Relaxed structures from a DFT study of CH3CH(CH2)O adsorbed on Si/Ti-terminated C54-TiSi2(131) (axes a < b < c)

They can include metastable forms and reference structures, such as a clean host or a free molecule. Learned potentials proposed many of the starting structures, and made any amorphous part.

A slab (C3H6OSi48Ti24), relaxed in rev-vdW-DF2 with the first 36 atoms held:
82
Lattice="11.2998 0 0 -0.3276 9.7828 0 0 0 25" pbc="T T F"
Ti 2.534 0.134 6.02
Si -0.004 1.211 6
Si 8.731 2.317 6.04
Ti 6.192 3.394 6.02
Si 3.653 4.472 6
Si 1.088 5.578 6.04
Ti 9.849 6.655 6.02
Si 7.311 7.733 6
Si 4.746 8.839 6.04
Si 6.667 0.95 6.575
Si 4.103 2.057 6.615
Ti 1.564 3.134 6.596
Si 10.325 4.211 6.575
Si 7.76 5.317 6.615
Ti 5.221 6.395 6.596
Si 2.682 7.472 6.575
Si 0.117 8.578 6.615
Ti 8.879 9.656 6.596
Si 4.083 0.167 8.302
Si 1.518 1.274 8.342
Ti 10.279 2.351 8.322
Si 7.74 3.428 8.302
Si 5.175 4.535 8.342
Ti 2.636 5.612 8.322
Si 0.098 6.689 8.302
Si 8.832 7.796 8.342
Ti 6.294 8.873 8.322
Si 8.189 1.013 8.918
Ti 5.651 2.09 8.898
Si 3.112 3.168 8.878
Si 0.547 4.274 8.918
Ti 9.308 5.351 8.898
Si 6.769 6.428 8.878
Si 4.204 7.535 8.918
Ti 1.666 8.612 8.898
Si 10.427 9.69 8.878
Si 0.512 2.385 10.626
Ti 6.718 4.579 10.639
Si 4.182 5.665 10.619
Si 7.83 8.896 10.621
Si 5.583 0.259 10.678
Ti 3.037 1.334 10.681
Si 9.264 3.514 10.677
Si 1.617 6.782 10.697
Ti 10.363 7.849 10.684
Ti 9.722 1.035 11.227
Si 7.223 2.153 11.168
Si 4.619 3.268 11.24
Ti 2.104 4.299 11.172
Si 10.907 5.389 11.175
Si 3.231 8.674 11.183
Si 8.279 6.501 11.309
Ti 5.743 7.569 11.288
Si 0.616 9.779 11.292
Ti 7.122 0.332 12.852
Si 4.654 1.332 12.918
Ti 10.791 3.538 12.901
Si 8.31 4.553 12.876
Si 5.71 5.654 12.907
Ti 3.179 6.799 12.903
Si 0.717 7.803 12.933
Si 1.96 2.496 12.962
Si 9.248 8.956 12.986
Ti 6.22 3.254 13.442
Ti 2.527 0.025 13.451
Si 11.246 1.023 13.492
Si 8.748 2.117 13.54
Si 3.62 4.296 13.452
Si 1.157 5.333 13.492
Si 4.652 8.748 13.479
Ti 9.895 6.486 13.572
Si 7.198 7.655 13.622
O 9.303 6.371 15.282
C 7.161 7.428 15.547
H 7.618 5.335 15.791
H 6.129 7.261 15.897
C 8.093 6.315 16.024
H 7.501 8.396 15.957
C 8.4 6.385 17.514
H 9.068 5.562 17.805
H 8.893 7.339 17.753
H 7.473 6.311 18.101

A slab (C3H6OSi48Ti24), relaxed in rev-vdW-DF2 with the first 36 atoms held:
82
Lattice="11.2998 0 0 -0.3276 9.7828 0 0 0 25" pbc="T T F"
Ti 2.534 0.134 6.02
Si -0.004 1.211 6
Si 8.731 2.317 6.04
Ti 6.192 3.394 6.02
Si 3.653 4.472 6
Si 1.088 5.578 6.04
Ti 9.849 6.655 6.02
Si 7.311 7.733 6
Si 4.746 8.839 6.04
Si 6.667 0.95 6.575
Si 4.103 2.057 6.615
Ti 1.564 3.134 6.596
Si 10.325 4.211 6.575
Si 7.76 5.317 6.615
Ti 5.221 6.395 6.596
Si 2.682 7.472 6.575
Si 0.117 8.578 6.615
Ti 8.879 9.656 6.596
Si 4.083 0.167 8.302
Si 1.518 1.274 8.342
Ti 10.279 2.351 8.322
Si 7.74 3.428 8.302
Si 5.175 4.535 8.342
Ti 2.636 5.612 8.322
Si 0.098 6.689 8.302
Si 8.832 7.796 8.342
Ti 6.294 8.873 8.322
Si 8.189 1.013 8.918
Ti 5.651 2.09 8.898
Si 3.112 3.168 8.878
Si 0.547 4.274 8.918
Ti 9.308 5.351 8.898
Si 6.769 6.428 8.878
Si 4.204 7.535 8.918
Ti 1.666 8.612 8.898
Si 10.427 9.69 8.878
Si 0.52 2.388 10.624
Si 4.168 5.644 10.618
Si 7.833 8.923 10.641
Si 5.609 0.259 10.679
Ti 3.059 1.321 10.66
Si 9.256 3.524 10.684
Ti 6.704 4.59 10.664
Si 1.61 6.779 10.689
Ti 10.364 7.853 10.693
Ti 9.734 1.055 11.217
Si 7.232 2.151 11.176
Ti 2.083 4.294 11.243
Si 10.851 5.406 11.212
Ti 5.738 7.564 11.183
Si 3.246 8.665 11.174
Si 0.959 0.005 11.277
Si 4.607 3.263 11.285
Si 8.257 6.525 11.257
Ti 7.131 0.303 12.902
Si 4.686 1.278 12.891
Si 2.025 2.412 12.912
Ti 10.813 3.526 12.907
Si 8.319 4.572 12.884
Ti 3.162 6.806 12.879
Si 0.695 7.803 12.924
Si 5.656 5.742 12.962
Si 9.276 9.028 12.982
Ti 6.212 3.267 13.438
Si 7.226 7.598 13.449
Ti 2.238 9.762 13.441
Si 0 1.02 13.484
Si 8.728 2.152 13.514
Si 3.694 4.312 13.466
Si 1.147 5.378 13.478
Si 4.773 8.625 13.515
Ti 9.825 6.568 13.568
H 11.13 3.613 14.992
C 0.576 4.461 15.112
O 10.245 6.207 15.297
H 1.441 3.974 15.593
C -0.109 5.472 16.049
H 0.657 6.183 16.421
H 9.732 4.101 16.866
C 10.5 4.802 17.23
H -0.074 4.244 17.839
H 10.014 5.556 17.863

A slab (C3H6OSi48Ti24), relaxed in rev-vdW-DF2 with the first 36 atoms held:
82
Lattice="11.2998 0 0 -0.3276 9.7828 0 0 0 25" pbc="T T F"
Ti 2.534 0.134 6.02
Si -0.004 1.211 6
Si 8.731 2.317 6.04
Ti 6.192 3.394 6.02
Si 3.653 4.472 6
Si 1.088 5.578 6.04
Ti 9.849 6.655 6.02
Si 7.311 7.733 6
Si 4.746 8.839 6.04
Si 6.667 0.95 6.575
Si 4.103 2.057 6.615
Ti 1.564 3.134 6.596
Si 10.325 4.211 6.575
Si 7.76 5.317 6.615
Ti 5.221 6.395 6.596
Si 2.682 7.472 6.575
Si 0.117 8.578 6.615
Ti 8.879 9.656 6.596
Si 4.083 0.167 8.302
Si 1.518 1.274 8.342
Ti 10.279 2.351 8.322
Si 7.74 3.428 8.302
Si 5.175 4.535 8.342
Ti 2.636 5.612 8.322
Si 0.098 6.689 8.302
Si 8.832 7.796 8.342
Ti 6.294 8.873 8.322
Si 8.189 1.013 8.918
Ti 5.651 2.09 8.898
Si 3.112 3.168 8.878
Si 0.547 4.274 8.918
Ti 9.308 5.351 8.898
Si 6.769 6.428 8.878
Si 4.204 7.535 8.918
Ti 1.666 8.612 8.898
Si 10.427 9.69 8.878
Si 0.518 2.373 10.623
Si 4.168 5.648 10.622
Ti 10.377 7.839 10.639
Si 7.838 8.925 10.618
Si 5.603 0.259 10.694
Ti 3.048 1.325 10.682
Si 9.242 3.519 10.679
Ti 6.695 4.593 10.679
Si 1.615 6.782 10.687
Si 7.218 2.151 11.184
Ti 2.079 4.301 11.222
Si 10.881 5.414 11.168
Si 8.274 6.53 11.237
Ti 5.759 7.559 11.176
Si 3.261 8.647 11.175
Ti 9.73 1.047 11.29
Si 4.6 3.26 11.287
Si 0.637 9.757 11.315
Ti 7.159 0.274 12.906
Si 4.707 1.282 12.906
Ti 10.777 3.594 12.858
Si 8.31 4.587 12.91
Ti 3.151 6.791 12.899
Si 0.667 7.835 12.933
Si 9.344 8.905 12.883
Si 1.931 2.442 12.968
Si 5.616 5.749 12.957
Ti 6.184 3.283 13.448
Ti 9.872 6.513 13.437
Si 8.637 2.222 13.484
Si 3.6 4.278 13.494
Si 1.099 5.39 13.531
Si 7.271 7.551 13.457
Si 4.805 8.591 13.493
Si 11.181 1.128 13.621
Ti 2.266 9.772 13.586
O 2.193 0.272 15.327
C 11.153 0.773 15.537
H 10.506 9.511 15.687
H 10.423 1.428 16.036
C 1.248 0.963 16.137
H 1.517 2.04 16.106
C 1.344 0.46 17.572
H 0.777 9.17 17.612
H 2.362 0.606 17.959
H 0.64 1.003 18.22

A slab (C3H6OSi48Ti24), relaxed in rev-vdW-DF2 with the first 36 atoms held:
82
Lattice="11.2998 0 0 -0.3276 9.7828 0 0 0 25" pbc="T T F"
Ti 2.534 0.134 6.02
Si -0.004 1.211 6
Si 8.731 2.317 6.04
Ti 6.192 3.394 6.02
Si 3.653 4.472 6
Si 1.088 5.578 6.04
Ti 9.849 6.655 6.02
Si 7.311 7.733 6
Si 4.746 8.839 6.04
Si 6.667 0.95 6.575
Si 4.103 2.057 6.615
Ti 1.564 3.134 6.596
Si 10.325 4.211 6.575
Si 7.76 5.317 6.615
Ti 5.221 6.395 6.596
Si 2.682 7.472 6.575
Si 0.117 8.578 6.615
Ti 8.879 9.656 6.596
Si 4.083 0.167 8.302
Si 1.518 1.274 8.342
Ti 10.279 2.351 8.322
Si 7.74 3.428 8.302
Si 5.175 4.535 8.342
Ti 2.636 5.612 8.322
Si 0.098 6.689 8.302
Si 8.832 7.796 8.342
Ti 6.294 8.873 8.322
Si 8.189 1.013 8.918
Ti 5.651 2.09 8.898
Si 3.112 3.168 8.878
Si 0.547 4.274 8.918
Ti 9.308 5.351 8.898
Si 6.769 6.428 8.878
Si 4.204 7.535 8.918
Ti 1.666 8.612 8.898
Si 10.427 9.69 8.878
Si 0.517 2.373 10.622
Si 4.168 5.647 10.622
Ti 10.378 7.838 10.636
Si 7.839 8.926 10.618
Si 5.603 0.26 10.695
Ti 3.049 1.323 10.678
Si 9.241 3.519 10.678
Ti 6.695 4.593 10.678
Si 1.617 6.781 10.684
Si 7.217 2.151 11.185
Ti 2.079 4.3 11.226
Si 10.881 5.414 11.168
Si 8.275 6.53 11.237
Ti 5.759 7.559 11.175
Si 3.262 8.648 11.178
Ti 9.73 1.049 11.293
Si 4.599 3.258 11.289
Si 0.637 9.758 11.314
Ti 7.162 0.275 12.907
Si 4.704 1.28 12.917
Ti 10.778 3.593 12.857
Si 8.31 4.586 12.909
Ti 3.151 6.792 12.899
Si 0.663 7.835 12.926
Si 9.351 8.905 12.877
Si 1.936 2.432 12.961
Si 5.617 5.749 12.955
Ti 6.184 3.282 13.448
Ti 9.87 6.513 13.437
Si 8.64 2.222 13.487
Si 3.606 4.282 13.491
Si 1.094 5.397 13.525
Si 7.271 7.551 13.456
Si 4.806 8.594 13.493
Si 11.187 1.142 13.645
Ti 2.258 9.769 13.592
O 2.152 0.172 15.335
C 11.105 0.716 15.553
H 10.34 9.491 15.623
H 1.632 2.822 15.84
H 10.421 1.41 16.066
C 1.188 0.725 16.224
C 1.636 2.109 16.679
H 1.152 0.057 17.106
H 2.656 2.063 17.087
H 0.96 2.489 17.459

A slab (C3H6OSi48Ti24), relaxed in rev-vdW-DF2 with the first 36 atoms held:
82
Lattice="11.2998 0 0 -0.3276 9.7828 0 0 0 25" pbc="T T F"
Ti 2.534 0.134 6.02
Si -0.004 1.211 6
Si 8.731 2.317 6.04
Ti 6.192 3.394 6.02
Si 3.653 4.472 6
Si 1.088 5.578 6.04
Ti 9.849 6.655 6.02
Si 7.311 7.733 6
Si 4.746 8.839 6.04
Si 6.667 0.95 6.575
Si 4.103 2.057 6.615
Ti 1.564 3.134 6.596
Si 10.325 4.211 6.575
Si 7.76 5.317 6.615
Ti 5.221 6.395 6.596
Si 2.682 7.472 6.575
Si 0.117 8.578 6.615
Ti 8.879 9.656 6.596
Si 4.083 0.167 8.302
Si 1.518 1.274 8.342
Ti 10.279 2.351 8.322
Si 7.74 3.428 8.302
Si 5.175 4.535 8.342
Ti 2.636 5.612 8.322
Si 0.098 6.689 8.302
Si 8.832 7.796 8.342
Ti 6.294 8.873 8.322
Si 8.189 1.013 8.918
Ti 5.651 2.09 8.898
Si 3.112 3.168 8.878
Si 0.547 4.274 8.918
Ti 9.308 5.351 8.898
Si 6.769 6.428 8.878
Si 4.204 7.535 8.918
Ti 1.666 8.612 8.898
Si 10.427 9.69 8.878
Si 0.52 2.388 10.624
Si 4.168 5.642 10.617
Si 7.832 8.922 10.641
Si 5.608 0.258 10.679
Ti 3.058 1.32 10.66
Si 9.256 3.523 10.683
Ti 6.703 4.589 10.663
Si 1.609 6.779 10.688
Ti 10.363 7.852 10.692
Ti 9.733 1.054 11.219
Si 7.231 2.151 11.177
Ti 2.082 4.294 11.246
Si 10.85 5.406 11.213
Ti 5.737 7.563 11.184
Si 3.245 8.664 11.173
Si 0.958 0.005 11.275
Si 4.607 3.263 11.286
Si 8.256 6.525 11.259
Ti 7.13 0.302 12.903
Si 4.685 1.278 12.892
Si 2.025 2.41 12.913
Ti 10.813 3.525 12.906
Si 8.318 4.571 12.881
Ti 3.161 6.803 12.876
Si 0.691 7.803 12.918
Si 5.657 5.741 12.963
Si 9.276 9.025 12.985
Ti 6.212 3.266 13.439
Si 7.225 7.597 13.449
Ti 2.237 9.76 13.439
Si 0.002 1.017 13.483
Si 8.726 2.152 13.515
Si 3.696 4.31 13.468
Si 1.141 5.378 13.484
Si 4.771 8.624 13.515
Ti 9.825 6.565 13.575
H 11.128 3.603 14.977
C 0.566 4.453 15.118
O 10.215 6.179 15.307
H 1.426 3.959 15.601
H 1.402 6.984 16.001
C -0.133 5.452 16.059
C 0.837 6.404 16.748
H 10.613 4.883 16.833
H 1.552 5.847 17.37
H 0.282 7.105 17.386
